Relaxed structures from a DFT study of interstitial H in amorphous In-Ga oxide (In:Ga = 1:5)

They can include metastable forms and reference structures, such as a clean host or a free molecule. Learned potentials proposed many of the starting structures, and made any amorphous part.

A periodic cell (Ga60HIn12O108, charge -1), relaxed in r2SCAN:
181
Lattice="12.9709 0 0 0 12.9709 0 0 0 12.9709" pbc="T T T"
O 8.409 0.269 0.012
O 5.833 1.762 0.026
O 5.815 10.986 0
O 7.482 8.261 0.09
Ga 6.536 12.832 0.133
O 9.18 10.668 0.171
Ga 3.98 1.22 0.346
Ga 0.213 2.982 0.349
O 6.134 5.272 0.342
Ga 11.805 7.709 0.335
O 12.732 9.331 0.339
O 12.874 6.215 0.375
O 0.067 11.813 0.51
Ga 9.059 1.961 0.554
O 10.226 5.456 0.664
Ga 4.509 6.282 0.652
O 2.913 12.793 0.721
Ga 1.176 0.28 0.784
O 1.678 4.045 0.804
O 7.982 3.376 1.022
O 2.657 6.716 1.217
In 2.21 8.786 1.271
In 5.9 3.431 1.463
O 11.932 3.645 1.546
Ga 4.979 10.988 1.649
O 0.357 1.567 1.808
O 5.519 12.777 1.786
O 3.843 2.256 1.904
Ga 11.884 5.481 1.926
Ga 12.86 10.57 1.947
Ga 9.488 10.734 1.965
O 5.247 7.28 2.117
O 11.3 7.466 2.123
O 9.886 1.757 2.205
In 8.902 4.842 2.167
In 7.042 8.291 2.228
Ga 2.807 3.762 2.266
O 4.369 4.818 2.261
O 3.454 10.228 2.361
Ga 11.73 2.122 2.631
O 11.187 10.829 2.652
H 2.733 6.696 2.792
O 8.339 6.739 2.782
O 0.819 9.129 2.787
O 8.936 9.224 2.817
O 6.284 10.206 2.751
O 0.963 11.768 3.021
O 8.649 12.078 2.959
O 0.298 6.014 3.146
O 6.302 2.383 3.223
In 4.871 0.931 3.458
O 10.606 5.229 3.462
Ga 9.877 7.659 3.502
O 11.451 0.47 3.579
Ga 4.81 6.316 3.63
Ga 12.807 7.773 3.617
Ga 9.61 0.538 3.706
Ga 2.543 11.058 3.737
O 2.978 6.729 3.765
Ga 7.222 11.274 3.899
O 2.099 3.935 4.005
O 7.774 4.538 3.996
Ga 0.104 12.931 4.174
O 12.102 2.902 4.313
O 3.541 12.502 4.282
O 1.316 1.241 4.543
O 11.328 8.494 4.452
Ga 7.266 2.94 4.638
Ga 1.53 5.734 4.604
O 6.299 7.49 4.598
In 10.892 10.49 4.729
O 6.329 12.701 4.671
O 8.72 1.719 4.835
Ga 11.309 4.426 4.923
Ga 7.62 6.176 4.859
O 3.935 2.111 5.021
Ga 0.829 2.929 5.13
O 5.025 5.211 5.106
O 9.21 7.096 5.246
O 0.758 7.328 5.246
O 7.811 10.288 5.334
O 2.153 10.354 5.413
Ga 3.821 3.85 5.511
O 12.403 11.785 5.502
Ga 2.863 0.686 5.638
O 9.741 12.33 5.575
O 0.019 4.798 5.732
O 2.572 5.215 6.203
O 6.706 2.333 6.332
In 6.632 8.814 6.294
Ga 5.708 12.168 6.332
Ga 8.048 0.984 6.403
O 5.183 10.395 6.366
O 10.345 4.259 6.537
O 7.763 5.563 6.645
Ga 1.399 8.262 6.644
O 10.249 9.884 6.604
O 3.24 8.193 6.689
Ga 3.471 10.025 6.732
O 1.656 12.811 6.727
Ga 0.824 11.152 6.79
O 4.29 0.155 6.943
O 1.58 2.633 6.854
Ga 9.563 6.09 6.874
O 12.963 9.438 6.876
Ga 8.719 11.003 6.899
Ga 11.121 12.674 6.858
O 11.684 1.486 7.017
In 4.229 6.343 7.001
O 11.322 6.8 7.013
O 7.342 12.457 7.216
Ga 12.83 5.807 7.306
Ga 11.359 8.615 7.29
O 4.402 3.848 7.372
Ga 10.49 2.747 7.625
O 5.858 7.426 7.65
O 9.037 1.557 7.851
Ga 5.894 2.939 7.912
O 7.738 9.773 7.933
In 0.618 1.072 8.038
O 2.194 10.417 8.007
O 12.531 12.039 8.037
O 0.944 7.128 8.081
In 2.311 4.112 8.177
O 9.892 11.97 8.233
In 7.177 6.147 8.626
O 0.123 4.607 8.664
O 9.191 6.69 8.662
Ga 3.999 0.273 8.771
O 7.174 3.995 8.779
O 3.344 5.854 8.887
O 5.248 1.639 9.111
O 11.191 8.802 9.144
O 2.322 0.755 9.347
Ga 8.907 0.292 9.364
O 10.334 3.166 9.441
In 11.553 10.876 9.407
O 4.21 11.549 9.42
Ga 2.084 6.972 9.583
Ga 7.71 10.059 9.706
Ga 2.466 10.541 9.847
O 12.903 1.773 9.86
Ga 8.502 3.282 9.866
Ga 10.176 7.499 10.094
O 2.274 3.544 10.168
O 2.666 8.585 10.176
O 7.792 1.639 10.294
Ga 12.722 5.09 10.42
O 0.636 10.751 10.433
O 8.311 11.701 10.374
O 10.318 0.47 10.63
O 6.584 6.544 10.623
O 8.671 8.729 10.569
O 6.11 9.674 10.561
Ga 1.713 1.819 10.744
O 11.021 5.838 10.658
Ga 11.325 2.097 10.768
Ga 5.976 1.735 10.883
O 5.598 3.642 10.989
O 1.146 6.18 11.001
Ga 5.065 11.184 11.135
O 8.51 4.532 11.238
Ga 3.755 3.823 11.255
O 5.764 12.905 11.348
O 11.048 11.01 11.395
Ga 6.754 4.996 11.633
Ga 6.31 8.12 11.593
O 3.34 10.625 11.568
O 3.453 2.023 11.748
O 12.318 3.771 11.672
Ga 9.514 12.093 11.811
Ga 10.326 4.609 12.031
Ga 3.173 8.819 11.954
Ga 12.767 10.702 12.043
O 10.531 8.009 12.056
O 10.194 2.657 12.237
O 0.787 1.48 12.315
O 3.491 5.297 12.26
O 4.694 7.826 12.393
Ga 9.025 8.975 12.384
Ga 1.693 5.759 12.878

A periodic cell (Ga60HIn12O108, charge -1), relaxed in HSE06:
181
Lattice="12.9709 0 0 0 12.9709 0 0 0 12.9709" pbc="T T T"
O 8.397 0.279 0.008
O 5.818 1.772 0.033
O 5.808 11.011 0.002
O 7.479 8.276 0.077
Ga 6.524 12.85 0.137
O 9.202 10.675 0.172
Ga 3.969 1.241 0.344
O 6.122 5.245 0.323
Ga 11.797 7.705 0.337
O 12.695 9.336 0.339
Ga 0.214 2.981 0.351
O 12.874 6.219 0.379
O 0.088 11.8 0.512
Ga 9.066 1.962 0.563
O 10.223 5.438 0.668
Ga 4.512 6.269 0.652
O 2.909 12.811 0.708
Ga 1.173 0.283 0.764
O 1.674 4.046 0.815
O 7.991 3.362 1.075
O 2.667 6.717 1.216
In 2.234 8.786 1.283
In 5.906 3.425 1.464
O 11.938 3.635 1.547
Ga 4.99 10.995 1.656
O 0.349 1.553 1.799
O 5.523 12.781 1.797
O 3.835 2.256 1.91
Ga 11.883 5.47 1.925
Ga 12.856 10.565 1.946
Ga 9.498 10.733 1.969
O 5.271 7.256 2.118
O 11.293 7.446 2.121
O 9.91 1.716 2.193
In 8.907 4.85 2.178
In 7.05 8.283 2.209
Ga 2.813 3.765 2.267
O 4.377 4.81 2.255
O 3.465 10.237 2.369
Ga 11.738 2.116 2.636
O 6.296 10.194 2.737
O 11.191 10.836 2.666
H 2.743 6.684 2.785
O 8.338 6.738 2.782
O 0.818 9.115 2.76
O 8.937 9.211 2.781
O 0.956 11.747 3.04
O 8.653 12.063 2.967
O 0.291 6.01 3.149
O 6.27 2.402 3.24
In 4.863 0.935 3.459
O 10.611 5.191 3.451
Ga 9.879 7.671 3.49
O 11.457 0.482 3.611
Ga 4.816 6.309 3.632
Ga 12.81 7.768 3.604
Ga 9.618 0.521 3.706
Ga 2.546 11.063 3.74
O 2.985 6.715 3.753
Ga 7.222 11.261 3.895
O 2.101 3.937 4.005
O 7.783 4.536 4.008
Ga 0.111 12.927 4.179
O 12.121 2.906 4.315
O 3.533 12.514 4.274
O 11.335 8.511 4.421
O 1.316 1.234 4.56
Ga 7.269 2.937 4.632
Ga 1.529 5.736 4.601
O 6.312 7.481 4.617
In 10.935 10.493 4.747
O 6.305 12.675 4.656
O 8.699 1.687 4.824
Ga 11.32 4.423 4.922
Ga 7.641 6.18 4.859
O 3.925 2.112 5.035
Ga 0.842 2.929 5.127
O 5.012 5.217 5.113
O 9.248 7.068 5.223
O 0.772 7.34 5.225
O 7.794 10.276 5.335
O 2.163 10.367 5.419
Ga 3.82 3.852 5.519
O 12.419 11.79 5.517
Ga 2.866 0.677 5.641
O 9.763 12.301 5.573
O 0.018 4.817 5.731
O 2.57 5.214 6.202
O 6.715 2.349 6.335
In 6.616 8.816 6.3
Ga 5.71 12.155 6.324
Ga 8.038 0.995 6.41
O 5.177 10.387 6.383
O 10.362 4.26 6.54
O 7.788 5.587 6.65
Ga 1.393 8.258 6.637
O 10.252 9.868 6.597
O 3.232 8.191 6.687
Ga 3.465 10.02 6.736
O 1.661 12.82 6.744
Ga 0.836 11.158 6.804
O 4.293 0.137 6.942
O 1.554 2.651 6.864
Ga 9.581 6.099 6.873
O 0 9.442 6.876
Ga 8.727 10.994 6.884
Ga 11.123 12.668 6.866
O 11.68 1.477 7.033
In 4.215 6.346 7.002
O 11.329 6.814 7.029
O 7.348 12.453 7.187
Ga 12.826 5.808 7.309
Ga 11.37 8.626 7.311
O 4.395 3.851 7.375
Ga 10.491 2.746 7.624
O 5.858 7.405 7.636
O 9.043 1.551 7.844
Ga 5.888 2.949 7.912
O 7.733 9.781 7.929
In 0.615 1.079 8.039
O 2.201 10.417 8.016
O 12.532 12.035 8.044
O 0.939 7.133 8.073
In 2.305 4.117 8.173
O 9.897 11.965 8.232
In 7.191 6.157 8.616
O 0.125 4.628 8.675
O 9.197 6.702 8.665
Ga 3.987 0.276 8.765
O 7.169 4.008 8.775
O 3.322 5.862 8.872
O 5.243 1.638 9.097
O 11.197 8.818 9.158
O 2.319 0.778 9.338
Ga 8.917 0.293 9.359
O 10.322 3.164 9.435
In 11.563 10.884 9.417
O 4.19 11.565 9.441
Ga 2.066 6.969 9.582
Ga 7.711 10.067 9.701
O 12.895 1.772 9.858
Ga 8.493 3.284 9.861
Ga 2.462 10.53 9.858
Ga 10.175 7.509 10.1
O 2.282 3.543 10.153
O 2.648 8.574 10.189
O 7.782 1.641 10.268
Ga 12.711 5.094 10.429
O 0.635 10.745 10.445
O 8.313 11.709 10.367
O 10.304 0.486 10.636
O 6.596 6.549 10.613
O 8.681 8.75 10.567
O 6.118 9.686 10.568
Ga 1.705 1.83 10.737
O 11.011 5.839 10.666
Ga 11.318 2.107 10.765
Ga 5.973 1.734 10.863
O 5.586 3.636 10.975
O 1.14 6.174 11.004
Ga 5.06 11.194 11.141
O 8.493 4.518 11.242
Ga 3.747 3.824 11.253
O 11.054 11.044 11.389
O 5.752 12.92 11.355
Ga 6.738 4.994 11.613
Ga 6.308 8.123 11.585
O 3.349 10.604 11.567
O 12.312 3.766 11.669
O 3.435 2.038 11.753
Ga 9.504 12.104 11.808
Ga 10.311 4.608 12.031
Ga 3.178 8.807 11.957
Ga 12.758 10.7 12.049
O 10.517 8.005 12.064
O 10.185 2.664 12.235
O 0.783 1.49 12.309
O 3.482 5.288 12.264
O 4.698 7.81 12.383
Ga 9.023 8.989 12.38
Ga 1.692 5.759 12.888
